Relaxed structures from a DFT study of these cases:
- the reaction Al(OH)* + F* + H2O(g) → Al(OH)2* + HF(g) at a top Al atom (originally bonded to 3 O and 3 F) on fluorinated α-Al2O3(0001), with 15.3 F per nm²
- the reaction Al(OH)2* + F* → Al vacancy + AlF(OH)2(g) at a top Al atom (originally bonded to 3 O and 3 F) on fluorinated α-Al2O3(0001), with 15.3 F per nm²
- the reaction Al* + 3 F* → Al vacancy + AlF3(g) at a top Al atom (originally bonded to 3 O and 3 F) on fluorinated α-Al2O3(0001), with 15.3 F per nm²
- the reaction Al* + 3 F* + 2 H2O(g) → Al vacancy + AlF(OH)2(g) + 2 HF(g) at a top Al atom (originally bonded to 3 O and 3 F) on fluorinated α-Al2O3(0001), with 15.3 F per nm²
- a top Al atom (originally bonded to 3 O and 3 F) carrying 1 OH (the surface has 1 F fewer) on fluorinated α-Al2O3(0001), with 15.3 F per nm²
- a top Al atom (originally bonded to 3 O and 3 F) carrying 2 OH (the surface has 2 F fewer) on fluorinated α-Al2O3(0001), with 15.3 F per nm²

They can include metastable forms and reference structures, such as a clean host or a free molecule. Learned potentials proposed many of the starting structures, and made any amorphous part.

A slab (42 Al, 40 F, 2 H and 44 O atoms), relaxed in r2SCAN+rVV10 with the first 28 atoms held:
128
Lattice="12.5758 0 0 -6.2879 10.891 0 0 0 25" pbc="T T F"
F 10.91 0.639 6
F 1.387 1.123 6.001
F 3.873 1.349 6.001
F 6.419 2.195 6.001
F 9.472 2.679 6
F -0.618 2.905 6
F 1.928 3.751 6
F 4.981 4.235 6
F 7.466 4.461 6
F -2.563 5.307 6
F 0.489 5.791 6
F 2.975 6.017 6
F 5.521 6.863 6
F -4.002 7.347 6
F -1.516 7.573 6
F 1.03 8.419 6.001
F 4.082 8.903 6
F 6.568 9.129 6
F -3.462 9.975 6
F -0.409 10.459 6
F 2.077 10.684 6
Al 5.391 1.038 6.824
Al 0.899 2.593 6.824
Al 8.984 4.149 6.824
Al 4.492 5.705 6.824
Al 0.001 7.261 6.824
Al -4.491 8.817 6.824
Al 3.594 10.373 6.824
Al 2.693 0.519 7.154
Al 10.781 2.073 7.155
Al 6.289 3.63 7.152
Al 1.797 5.186 7.152
Al -2.694 6.742 7.15
Al 5.391 8.301 7.153
Al 0.9 9.855 7.152
O 4.281 0.078 8.064
O 6.779 0.559 8.065
O 9.606 0.925 8.067
O -0.212 1.631 8.074
O 2.286 2.111 8.065
O 5.112 2.48 8.067
O 7.872 3.189 8.068
O 10.369 3.668 8.064
O 0.623 4.036 8.064
O 3.381 4.742 8.066
O 5.879 5.222 8.066
O 8.706 5.592 8.064
O -1.108 6.299 8.065
O 1.389 6.78 8.065
O 4.215 7.146 8.065
O 6.975 7.854 8.062
O -3.102 8.334 8.062
O -0.276 8.702 8.064
O 2.482 9.413 8.063
O 4.981 9.895 8.07
O -4.768 10.258 8.069
Al 8.088 1.557 8.882
Al 3.589 3.108 8.879
Al -0.897 4.664 8.874
Al 7.187 6.225 8.874
Al 2.696 7.784 8.876
Al -1.797 9.337 8.871
Al -6.286 10.89 8.908
Al 5.389 1.039 9.426
Al 0.891 2.583 9.433
Al 8.984 4.146 9.426
Al 4.49 5.703 9.422
Al 0.003 7.261 9.421
Al -4.491 8.825 9.421
Al 3.601 10.38 9.43
O 8.363 0.115 10.241
O 1.121 0.953 10.249
O 3.868 1.666 10.249
O 6.693 2.042 10.242
O 9.197 2.52 10.248
O -0.629 3.241 10.238
O 2.2 3.592 10.243
O 4.703 4.074 10.243
O 7.464 4.783 10.243
O -2.291 5.164 10.234
O 0.215 5.633 10.244
O 2.969 6.331 10.239
O 5.8 6.704 10.239
O 8.298 7.192 10.241
O -1.516 7.891 10.241
O 1.309 8.26 10.24
O 3.8 8.735 10.233
O 6.556 9.439 10.232
O -3.165 9.813 10.231
O -0.669 10.294 10.231
O 11.187 0.481 10.264
Al 5.382 8.297 11.143
Al 2.693 0.498 11.184
Al 10.786 2.079 11.201
Al 6.285 3.634 11.162
Al 1.795 5.184 11.155
Al -2.698 6.752 11.15
Al 0.912 9.855 11.157
Al 8.076 1.562 11.474
Al 3.595 3.11 11.469
Al -0.912 4.687 11.46
Al 7.186 6.224 11.467
Al 2.695 7.772 11.471
Al -1.769 9.341 11.455
Al 6.289 10.885 11.525
F 7.051 0.398 12.306
F 9.565 1.256 12.33
F 2.565 1.973 12.325
F 5.105 2.808 12.316
F 7.588 3.031 12.313
F -1.959 3.566 12.312
F 0.597 4.345 12.317
F 3.097 4.575 12.312
F 6.158 5.077 12.312
F 8.701 5.932 12.313
F -1.386 6.159 12.303
F 1.663 6.617 12.309
F 4.212 7.442 12.296
F 6.712 7.7 12.309
F -2.831 8.212 12.311
F -0.268 9.011 12.304
F 2.217 9.242 12.309
F 5.226 9.7 12.302
F -2.224 10.811 12.303
O -0.503 1.478 12.372
O -4.748 10.546 12.367
H -4.542 9.721 12.813
H 0.076 2.021 12.909

A molecule (1 Al, 1 F, 2 H and 2 O atoms), relaxed in r2SCAN+rVV10:
6
pbc="F F F"
Al 0.07 -0.05 -0.376
F 0.644 0.115 -1.903
O -0.991 -1.317 -0.082
H -1.375 -1.493 0.774
O 0.526 1.006 0.851
H 1.127 1.74 0.736

A molecule (1 Al, 1 F, 2 H and 2 O atoms), relaxed in r2SCAN+rVV10:
6
pbc="F F F"
Al -0.26 0.269 0.388
F -1.048 1.084 1.567
O -0.273 -1.408 0.503
H 0.141 -2.013 -0.108
O 0.474 1.201 -0.802
H 0.966 0.868 -1.549
